Relaxed crystal structures

Mn2Zn3Sb4 (R3m), relaxed in r2SCAN+rVV10:
{"group": "R3m", "cell": {"a": 8.195, "c": 20.037}, "sites": [["Mn", "3a", 0, 0, 0], ["Mn", "9b", 0.1606, 0.8394, 0.8154], ["Zn", "3a", 0, 0, 0.3487], ["Zn", "3a", 0, 0, 0.4793], ["Zn", "3a", 0, 0, 0.6004], ["Zn", "9b", 0.1695, 0.8305, 0.317], ["Sb", "3a", 0, 0, 0.2146], ["Sb", "3a", 0, 0, 0.7372], ["Sb", "9b", 0.161, 0.839, 0.0778], ["Sb", "9b", 0.1915, 0.8085, 0.5703]]}

Mn2Zn3Sb4 (P3m1), relaxed in r2SCAN+rVV10:
{"group": "P3m1", "cell": {"a": 4.211, "c": 13.587}, "sites": [["Sb", "1b", "1/3", "2/3", 0], ["Mn", "1a", 0, 0, 0.1092], ["Sb", "1c", "2/3", "1/3", 0.2195], ["Mn", "1a", 0, 0, 0.3315], ["Sb", "1b", "1/3", "2/3", 0.444], ["Zn", "1c", "2/3", "1/3", 0.5305], ["Zn", "1b", "1/3", "2/3", 0.656], ["Sb", "1c", "2/3", "1/3", 0.7258], ["Zn", "1c", "2/3", "1/3", 0.9183]]}

MnZnSb2 (P21/c), relaxed in r2SCAN+rVV10:
{"group": "P2_1/c", "cell": {"a": 5.807, "b": 7.742, "c": 8.515, "beta": 94.01}, "sites": [["Mn", "4e", 0.3931, 0.0827, 0.8527], ["Zn", "4e", 0.9991, 0.3913, 0.1336], ["Sb", "4e", 0.1592, 0.071, 0.1282], ["Sb", "4e", 0.6375, 0.3876, 0.9184]]}

ZnSb (P63/mmc), relaxed in r2SCAN+rVV10:
{"group": "P6_3/mmc", "cell": {"a": 4.353, "c": 5.368}, "sites": [["Zn", "2a", 0, 0, 0], ["Sb", "2c", "1/3", "2/3", 0.25]]}

Mn2Zn3Sb4 (P-3m1), relaxed in r2SCAN+rVV10:
{"group": "P-3m1", "cell": {"a": 8.608, "c": 6.057}, "sites": [["Mn", "1a", 0, 0, 0], ["Mn", "3e", 0.5, 0, 0], ["Zn", "1b", 0, 0, 0.5], ["Zn", "3f", 0.5, 0, 0.5], ["Zn", "2d", "1/3", "2/3", 0.1073], ["Sb", "2d", "1/3", "2/3", 0.6718], ["Sb", "6i", 0.1603, 0.8397, 0.2317]]}

Mn2Zn3Sb4 (P3m1), relaxed in r2SCAN+rVV10:
{"group": "P3m1", "cell": {"a": 4.235, "c": 106.033}, "sites": [["Sb", "1b", "1/3", "2/3", 0], ["Sb", "1c", "2/3", "1/3", 0.0284], ["Sb", "1b", "1/3", "2/3", 0.0545], ["Sb", "1c", "2/3", "1/3", 0.0814], ["Sb", "1b", "1/3", "2/3", 0.1079], ["Sb", "1c", "2/3", "1/3", 0.1346], ["Sb", "1b", "1/3", "2/3", 0.1612], ["Sb", "1c", "2/3", "1/3", 0.1878], ["Sb", "1b", "1/3", "2/3", 0.2144], ["Sb", "1c", "2/3", "1/3", 0.241], ["Sb", "1b", "1/3", "2/3", 0.2676], ["Sb", "1c", "2/3", "1/3", 0.2942], ["Sb", "1b", "1/3", "2/3", 0.3209], ["Sb", "1c", "2/3", "1/3", 0.3474], ["Sb", "1b", "1/3", "2/3", 0.3742], ["Sb", "1c", "2/3", "1/3", 0.4003], ["Mn", "1a", 0, 0, 0.0138], ["Mn", "1a", 0, 0, 0.0413], ["Mn", "1a", 0, 0, 0.0681], ["Mn", "1a", 0, 0, 0.0946], ["Mn", "1a", 0, 0, 0.1212], ["Mn", "1a", 0, 0, 0.1479], ["Mn", "1a", 0, 0, 0.1745], ["Mn", "1a", 0, 0, 0.2011], ["Mn", "1a", 0, 0, 0.2277], ["Mn", "1a", 0, 0, 0.2543], ["Mn", "1a", 0, 0, 0.2809], ["Mn", "1a", 0, 0, 0.3076], ["Mn", "1a", 0, 0, 0.3342], ["Mn", "1a", 0, 0, 0.3607], ["Mn", "1a", 0, 0, 0.3874], ["Mn", "1a", 0, 0, 0.4149], ["Sb", "1b", "1/3", "2/3", 0.4291], ["Zn", "1c", "2/3", "1/3", 0.4397], ["Zn", "1b", "1/3", "2/3", 0.4564], ["Sb", "1c", "2/3", "1/3", 0.4648], ["Zn", "1c", "2/3", "1/3", 0.4893], ["Sb", "1a", 0, 0, 0.5], ["Zn", "1b", "1/3", "2/3", 0.5115], ["Zn", "1a", 0, 0, 0.5276], ["Sb", "1b", "1/3", "2/3", 0.5363], ["Zn", "1b", "1/3", "2/3", 0.5608], ["Sb", "1c", "2/3", "1/3", 0.5715], ["Zn", "1a", 0, 0, 0.583], ["Zn", "1c", "2/3", "1/3", 0.5991], ["Sb", "1a", 0, 0, 0.6078], ["Zn", "1a", 0, 0, 0.6324], ["Sb", "1b", "1/3", "2/3", 0.643], ["Zn", "1c", "2/3", "1/3", 0.6546], ["Zn", "1b", "1/3", "2/3", 0.6706], ["Sb", "1c", "2/3", "1/3", 0.6793], ["Zn", "1c", "2/3", "1/3", 0.7039], ["Sb", "1a", 0, 0, 0.7146], ["Zn", "1b", "1/3", "2/3", 0.726], ["Zn", "1a", 0, 0, 0.7422], ["Sb", "1b", "1/3", "2/3", 0.7508], ["Zn", "1b", "1/3", "2/3", 0.7753], ["Sb", "1c", "2/3", "1/3", 0.786], ["Zn", "1a", 0, 0, 0.7975], ["Zn", "1c", "2/3", "1/3", 0.8135], ["Sb", "1a", 0, 0, 0.8222], ["Zn", "1a", 0, 0, 0.8468], ["Sb", "1c", "2/3", "1/3", 0.8574], ["Zn", "1b", "1/3", "2/3", 0.869], ["Zn", "1c", "2/3", "1/3", 0.8851], ["Sb", "1b", "1/3", "2/3", 0.8937], ["Zn", "1b", "1/3", "2/3", 0.9183], ["Sb", "1a", 0, 0, 0.9289], ["Zn", "1c", "2/3", "1/3", 0.9406], ["Zn", "1a", 0, 0, 0.9564], ["Sb", "1c", "2/3", "1/3", 0.9653], ["Zn", "1c", "2/3", "1/3", 0.99]]}

Mn2Zn3Sb4 (Pm), relaxed in r2SCAN+rVV10:
{"group": "Pm", "cell": {"a": 7.363, "b": 4.242, "c": 52.023, "beta": 90.65}, "sites": [["Sb", "1a", 0.167, 0, 0], ["Sb", "1b", 0.6599, 0.5, -0.0007], ["Sb", "1a", 0.4971, 0, 0.0568], ["Sb", "1b", -0.0038, 0.5, 0.0567], ["Sb", "1a", 0.168, 0, 0.1099], ["Sb", "1b", 0.6683, 0.5, 0.1099], ["Sb", "1a", 0.506, 0, 0.1646], ["Sb", "1b", 0.0061, 0.5, 0.1647], ["Sb", "1a", 0.1766, 0, 0.2187], ["Sb", "1b", 0.6764, 0.5, 0.2187], ["Sb", "1a", 0.5149, 0, 0.2729], ["Sb", "1b", 0.0147, 0.5, 0.2729], ["Sb", "1a", 0.1854, 0, 0.3274], ["Sb", "1b", 0.6855, 0.5, 0.3274], ["Sb", "1a", 0.5239, 0, 0.3807], ["Sb", "1b", 0.0227, 0.5, 0.3807], ["Mn", "1a", 0.828, 0, 0.0267], ["Mn", "1b", 0.3296, 0.5, 0.0275], ["Mn", "1a", 0.8326, 0, 0.0831], ["Mn", "1b", 0.3321, 0.5, 0.0832], ["Mn", "1a", 0.8372, 0, 0.1375], ["Mn", "1b", 0.337, 0.5, 0.1375], ["Mn", "1a", 0.8412, 0, 0.1916], ["Mn", "1b", 0.3413, 0.5, 0.1916], ["Mn", "1a", 0.8457, 0, 0.2458], ["Mn", "1b", 0.3457, 0.5, 0.2459], ["Mn", "1a", 0.8502, 0, 0.3], ["Mn", "1b", 0.35, 0.5, 0.3], ["Mn", "1a", 0.8543, 0, 0.3545], ["Mn", "1b", 0.3545, 0.5, 0.3545], ["Mn", "1a", 0.8606, 0, 0.4106], ["Mn", "1b", 0.3548, 0.5, 0.41], ["Sb", "1a", 0.2023, 0, 0.4401], ["Sb", "1b", 0.6889, 0.5, 0.4392], ["Zn", "1a", 0.5313, 0, 0.4637], ["Zn", "1b", 0.0314, 0.5, 0.4593], ["Zn", "1b", 0.738, 0.5, 0.491], ["Zn", "1a", 0.2419, 0, 0.4958], ["Sb", "1a", 0.5918, 0, 0.5151], ["Sb", "1b", 0.0665, 0.5, 0.5124], ["Zn", "1b", 0.4123, 0.5, 0.5336], ["Zn", "1b", 0.9963, 0.5, 0.5623], ["Sb", "1b", 0.3467, 0.5, 0.5829], ["Sb", "1a", 0.7995, 0, 0.5774], ["Zn", "1b", 0.6716, 0.5, 0.6051], ["Zn", "1a", 0.1568, 0, 0.5935], ["Zn", "1a", 0.8929, 0, 0.6279], ["Zn", "1b", 0.4055, 0.5, 0.6407], ["Sb", "1b", 0.764, 0.5, 0.655], ["Sb", "1a", 0.2155, 0, 0.6515], ["Zn", "1a", 0.5688, 0, 0.6715], ["Zn", "1a", 0.152, 0, 0.7011], ["Sb", "1a", 0.5053, 0, 0.721], ["Sb", "1b", -0.0398, 0.5, 0.7175], ["Zn", "1a", 0.8271, 0, 0.7444], ["Zn", "1b", 0.3182, 0.5, 0.7329], ["Zn", "1b", 0.0531, 0.5, 0.7676], ["Zn", "1a", 0.5679, 0, 0.78], ["Sb", "1a", 0.9248, 0, 0.7945], ["Sb", "1b", 0.3779, 0.5, 0.7901], ["Zn", "1b", 0.7307, 0.5, 0.8112], ["Zn", "1b", 0.3108, 0.5, 0.8397], ["Sb", "1b", 0.6618, 0.5, 0.86], ["Sb", "1a", 0.1298, 0, 0.8579], ["Zn", "1b", 0.9832, 0.5, 0.8825], ["Zn", "1a", 0.4806, 0, 0.8745], ["Zn", "1a", 0.2237, 0, 0.9095], ["Zn", "1b", 0.7458, 0.5, 0.9207], ["Sb", "1b", 0.0929, 0.5, 0.9316], ["Sb", "1a", 0.5598, 0, 0.9278], ["Zn", "1b", -0.0098, 0.5, 0.9797], ["Zn", "1a", 0.4892, 0, 0.9766]]}

Mn2Zn3Sb4 (P-4m2), relaxed in r2SCAN+rVV10:
{"group": "P-4m2", "cell": {"a": 4.096, "c": 11.952}, "sites": [["Mn", "1a", 0, 0, 0], ["Mn", "1b", 0.5, 0.5, 0], ["Sb", "2g", 0, 0.5, 0.1625], ["Zn", "2g", 0, 0.5, 0.851], ["Sb", "2g", 0, 0.5, 0.6315], ["Zn", "1d", 0, 0, 0.5]]}

Mn2Zn3Sb4 (P21), relaxed in r2SCAN+rVV10:
{"group": "P2_1", "cell": {"a": 8.107, "b": 5.991, "c": 32.538, "beta": 90.98}, "sites": [["Sb", "2a", 0.8914, 0.6448, 0.0393], ["Sb", "2a", 0.6082, 0.1476, 0.0394], ["Zn", "2a", 0.1311, 0.9634, 0.0351], ["Zn", "2a", 0.3783, 0.4726, 0.0351], ["Sb", "2a", 0.3964, 0.8601, 0.0811], ["Sb", "2a", 0.1167, 0.3626, 0.0793], ["Zn", "2a", 0.6353, 0.5423, 0.0863], ["Zn", "2a", 0.8753, 0.0475, 0.0827], ["Zn", "2a", 0.4114, 0.0245, 0.1576], ["Zn", "2a", 0.1417, 0.5617, 0.1522], ["Sb", "2a", 0.6274, 0.3494, 0.159], ["Sb", "2a", 0.905, 0.8725, 0.1581], ["Sb", "2a", 0.135, 0.164, 0.1956], ["Sb", "2a", 0.4176, 0.642, 0.2022], ["Zn", "2a", 0.8799, 0.4778, 0.2053], ["Zn", "2a", 0.7094, 0.855, 0.2257], ["Zn", "2a", 0.3925, 0.4844, 0.2815], ["Zn", "2a", 0.1154, 0.8464, 0.251], ["Zn", "2a", 0.7222, 0.4903, 0.2732], ["Zn", "2a", 1.0583, 0.445, 0.2687], ["Sb", "2a", 0.3715, 0.0224, 0.2988], ["Sb", "2a", 0.8473, 0.0428, 0.2954], ["Mn", "2a", 0.1246, 0.2592, 0.3391], ["Mn", "2a", 0.1136, 0.7587, 0.3307], ["Mn", "2a", 0.6076, 0.2708, 0.3392], ["Mn", "2a", 0.6123, 0.7637, 0.3355], ["Sb", "2a", 0.3652, 0.5252, 0.375], ["Sb", "2a", 0.8691, 0.5186, 0.3717], ["Sb", "2a", 0.1192, 0.0032, 0.4081], ["Sb", "2a", 0.6174, 0.0107, 0.4092], ["Mn", "2a", 0.3688, 0.261, 0.4462], ["Mn", "2a", 0.3702, 0.7655, 0.4472], ["Mn", "2a", 0.873, 0.2618, 0.4443], ["Mn", "2a", 0.8715, 0.7617, 0.4449], ["Sb", "2a", 0.1221, 0.5111, 0.4826], ["Sb", "2a", 0.6247, 0.5126, 0.4812]]}

Mn2Zn3Sb4 (P3m1), relaxed in r2SCAN+rVV10:
{"group": "P3m1", "cell": {"a": 4.198, "c": 12.871}, "sites": [["Sb", "1b", "1/3", "2/3", 0], ["Mn", "1a", 0, 0, 0.103], ["Sb", "1c", "2/3", "1/3", 0.2131], ["Mn", "1a", 0, 0, 0.3336], ["Sb", "1b", "1/3", "2/3", 0.4512], ["Zn", "1c", "2/3", "1/3", 0.5488], ["Zn", "1b", "1/3", "2/3", 0.6652], ["Sb", "1c", "2/3", "1/3", 0.7603], ["Zn", "1a", 0, 0, 0.8846]]}

Mn2Zn3Sb4 (Cm), relaxed in r2SCAN+rVV10:
{"group": "Cm", "cell": {"a": 7.35, "b": 4.245, "c": 105.531, "beta": 91.37}, "sites": [["Sb", "2a", 0, 0, 0], ["Sb", "2a", 0.3398, 0, 0.0285], ["Sb", "2a", 0.0155, 0, 0.0546], ["Sb", "2a", 0.358, 0, 0.0816], ["Sb", "2a", 0.034, 0, 0.1082], ["Sb", "2a", 0.3765, 0, 0.135], ["Sb", "2a", 0.0523, 0, 0.1617], ["Sb", "2a", 0.3947, 0, 0.1885], ["Sb", "2a", 0.0706, 0, 0.2152], ["Sb", "2a", 0.413, 0, 0.2419], ["Sb", "2a", 0.089, 0, 0.2687], ["Sb", "2a", 0.4315, 0, 0.2954], ["Sb", "2a", 0.1076, 0, 0.3222], ["Sb", "2a", 0.4497, 0, 0.3488], ["Sb", "2a", 0.1258, 0, 0.3759], ["Sb", "2a", 0.4678, 0, 0.402], ["Mn", "2a", 0.6688, 0, 0.0138], ["Mn", "2a", 0.6776, 0, 0.0414], ["Mn", "2a", 0.6868, 0, 0.0682], ["Mn", "2a", 0.696, 0, 0.0949], ["Mn", "2a", 0.7052, 0, 0.1216], ["Mn", "2a", 0.7144, 0, 0.1483], ["Mn", "2a", 0.7235, 0, 0.1751], ["Mn", "2a", 0.7327, 0, 0.2018], ["Mn", "2a", 0.7418, 0, 0.2286], ["Mn", "2a", 0.751, 0, 0.2553], ["Mn", "2a", 0.7603, 0, 0.2821], ["Mn", "2a", 0.7695, 0, 0.3088], ["Mn", "2a", 0.7788, 0, 0.3356], ["Mn", "2a", 0.7877, 0, 0.3622], ["Mn", "2a", 0.797, 0, 0.3891], ["Mn", "2a", 0.8054, 0, 0.4167], ["Sb", "2a", 0.1471, 0, 0.431], ["Zn", "2a", 0.4843, 0, 0.4414], ["Zn", "2a", 0.2215, 0, 0.4583], ["Sb", "2a", 0.5634, 0, 0.4664], ["Zn", "2a", 0.5022, 0, 0.4905], ["Sb", "2a", 0.1756, 0, 0.5015], ["Zn", "2a", 0.8451, 0, 0.5128], ["Zn", "2a", 0.1434, 0, 0.5291], ["Sb", "2a", 0.809, 0, 0.5376], ["Zn", "2a", 0.8571, 0, 0.5621], ["Sb", "2a", 0.1924, 0, 0.5729], ["Zn", "2a", 0.5301, 0, 0.5842], ["Zn", "2a", 0.2501, 0, 0.6006], ["Sb", "2a", 0.5911, 0, 0.609], ["Zn", "2a", 0.5504, 0, 0.6334], ["Sb", "2a", 0.2229, 0, 0.6442], ["Zn", "2a", 0.8928, 0, 0.6555], ["Zn", "2a", 0.1863, 0, 0.6719], ["Sb", "2a", 0.8513, 0, 0.6803], ["Zn", "2a", 0.9062, 0, 0.7047], ["Sb", "2a", 0.2412, 0, 0.7155], ["Zn", "2a", 0.5789, 0, 0.7268], ["Zn", "2a", 0.2973, 0, 0.7432], ["Sb", "2a", 0.6381, 0, 0.7516], ["Zn", "2a", 0.5995, 0, 0.776], ["Sb", "2a", 0.272, 0, 0.7868], ["Zn", "2a", 0.9418, 0, 0.7982], ["Zn", "2a", 0.2352, 0, 0.8145], ["Sb", "2a", 0.9001, 0, 0.8229], ["Zn", "2a", 0.9595, 0, 0.8473], ["Sb", "2a", 0.2945, 0, 0.8582], ["Zn", "2a", 0.6328, 0, 0.8695], ["Zn", "2a", 0.3594, 0, 0.8859], ["Sb", "2a", 0.7014, 0, 0.8943], ["Zn", "2a", 0.6365, 0, 0.9184], ["Sb", "2a", 0.9795, 0, 0.9292], ["Zn", "2a", 0.3154, 0, 0.9407], ["Zn", "2a", 0.042, 0, 0.9568], ["Sb", "2a", 0.3842, 0, 0.9654], ["Zn", "2a", 0.3267, 0, 0.9899]]}

Mn2Zn3Sb4 (Cm), relaxed in r2SCAN+rVV10:
{"group": "Cm", "cell": {"a": 7.372, "b": 4.249, "c": 104.113, "beta": 91.46}, "sites": [["Sb", "2a", 0, 0, 0], ["Sb", "2a", 0.3475, 0, 0.0287], ["Sb", "2a", 0.0233, 0, 0.0551], ["Sb", "2a", 0.3668, 0, 0.0825], ["Sb", "2a", 0.0427, 0, 0.1094], ["Sb", "2a", 0.386, 0, 0.1365], ["Sb", "2a", 0.062, 0, 0.1636], ["Sb", "2a", 0.4055, 0, 0.1906], ["Sb", "2a", 0.0815, 0, 0.2177], ["Sb", "2a", 0.425, 0, 0.2448], ["Sb", "2a", 0.101, 0, 0.2719], ["Sb", "2a", 0.4444, 0, 0.299], ["Sb", "2a", 0.1203, 0, 0.3261], ["Sb", "2a", 0.4637, 0, 0.353], ["Sb", "2a", 0.1395, 0, 0.3804], ["Sb", "2a", 0.4828, 0, 0.4068], ["Mn", "2a", 0.6744, 0, 0.0138], ["Mn", "2a", 0.6853, 0, 0.0418], ["Mn", "2a", 0.6951, 0, 0.0689], ["Mn", "2a", 0.7048, 0, 0.0959], ["Mn", "2a", 0.7144, 0, 0.1229], ["Mn", "2a", 0.724, 0, 0.15], ["Mn", "2a", 0.7338, 0, 0.1771], ["Mn", "2a", 0.7435, 0, 0.2042], ["Mn", "2a", 0.7532, 0, 0.2313], ["Mn", "2a", 0.763, 0, 0.2583], ["Mn", "2a", 0.7727, 0, 0.2854], ["Mn", "2a", 0.7824, 0, 0.3125], ["Mn", "2a", 0.7919, 0, 0.3396], ["Mn", "2a", 0.8017, 0, 0.3666], ["Mn", "2a", 0.8111, 0, 0.3938], ["Mn", "2a", 0.8223, 0, 0.4217], ["Sb", "2a", 0.1574, 0, 0.4361], ["Zn", "2a", 0.4988, 0, 0.4469], ["Zn", "2a", 0.0605, 0, 0.4631], ["Sb", "2a", 0.3937, 0, 0.4715], ["Zn", "2a", 0.5353, 0, 0.4945], ["Sb", "2a", 0.8572, 0, 0.5061], ["Zn", "2a", 0.2102, 0, 0.5176], ["Zn", "2a", 0.7594, 0, 0.5333], ["Sb", "2a", 0.0912, 0, 0.5418], ["Zn", "2a", 0.2237, 0, 0.5651], ["Sb", "2a", 0.5468, 0, 0.5765], ["Zn", "2a", 0.8996, 0, 0.5881], ["Zn", "2a", 0.45, 0, 0.6038], ["Sb", "2a", 0.7817, 0, 0.6123], ["Zn", "2a", 0.9121, 0, 0.6356], ["Sb", "2a", 0.2351, 0, 0.6471], ["Zn", "2a", 0.588, 0, 0.6587], ["Zn", "2a", 0.1387, 0, 0.6743], ["Sb", "2a", 0.4704, 0, 0.6828], ["Zn", "2a", 0.6017, 0, 0.7062], ["Sb", "2a", 0.9248, 0, 0.7176], ["Zn", "2a", 0.2777, 0, 0.7292], ["Zn", "2a", 0.8288, 0, 0.7449], ["Sb", "2a", 0.1604, 0, 0.7534], ["Zn", "2a", 0.2903, 0, 0.7768], ["Sb", "2a", 0.6134, 0, 0.7882], ["Zn", "2a", 0.9664, 0, 0.7998], ["Zn", "2a", 0.5173, 0, 0.8155], ["Sb", "2a", 0.849, 0, 0.824], ["Zn", "2a", 0.9791, 0, 0.8474], ["Sb", "2a", 0.3024, 0, 0.8588], ["Zn", "2a", 0.655, 0, 0.8704], ["Zn", "2a", 0.2063, 0, 0.886], ["Sb", "2a", 0.5381, 0, 0.8946], ["Zn", "2a", 0.669, 0, 0.9179], ["Sb", "2a", 0.9924, 0, 0.9292], ["Zn", "2a", 0.3461, 0, 0.941], ["Zn", "2a", 0.9042, 0, 0.9566], ["Sb", "2a", 0.2357, 0, 0.9653], ["Zn", "2a", 0.335, 0, 0.9895]]}

Mn2Zn3Sb4 (P-3m1), relaxed in r2SCAN+rVV10:
{"group": "P-3m1", "cell": {"a": 4.187, "c": 12.975}, "sites": [["Zn", "1a", 0, 0, 0], ["Sb", "2d", "1/3", "2/3", 0.1137], ["Mn", "2c", 0, 0, 0.2242], ["Sb", "2d", "2/3", "1/3", 0.3464], ["Zn", "2d", "1/3", "2/3", 0.4421]]}

Mn2Zn3Sb4 (Cmce), relaxed in r2SCAN+rVV10:
{"group": "Cmce", "cell": {"a": 12.067, "b": 5.982, "c": 41.219}, "sites": [["Mn", "8f", 0, 0.2053, 0.2477], ["Mn", "8f", 0, 0.2289, 0.1788], ["Mn", "8f", 0, 0.2454, 0.1079], ["Mn", "8f", 0, 0.244, 0.8952], ["Zn", "16g", 0.1231, 0.0103, 0.0667], ["Zn", "16g", 0.1234, 0.0194, 0.3539], ["Zn", "16g", 0.1228, 0.0666, 0.7891], ["Sb", "8d", 0.1242, 0, 0], ["Sb", "8d", 0.3776, 0, 0], ["Sb", "16g", 0.1472, 0.0026, 0.5728], ["Sb", "16g", 0.1478, 0.0181, 0.8563], ["Sb", "16g", 0.1481, 0.0249, 0.7137]]}
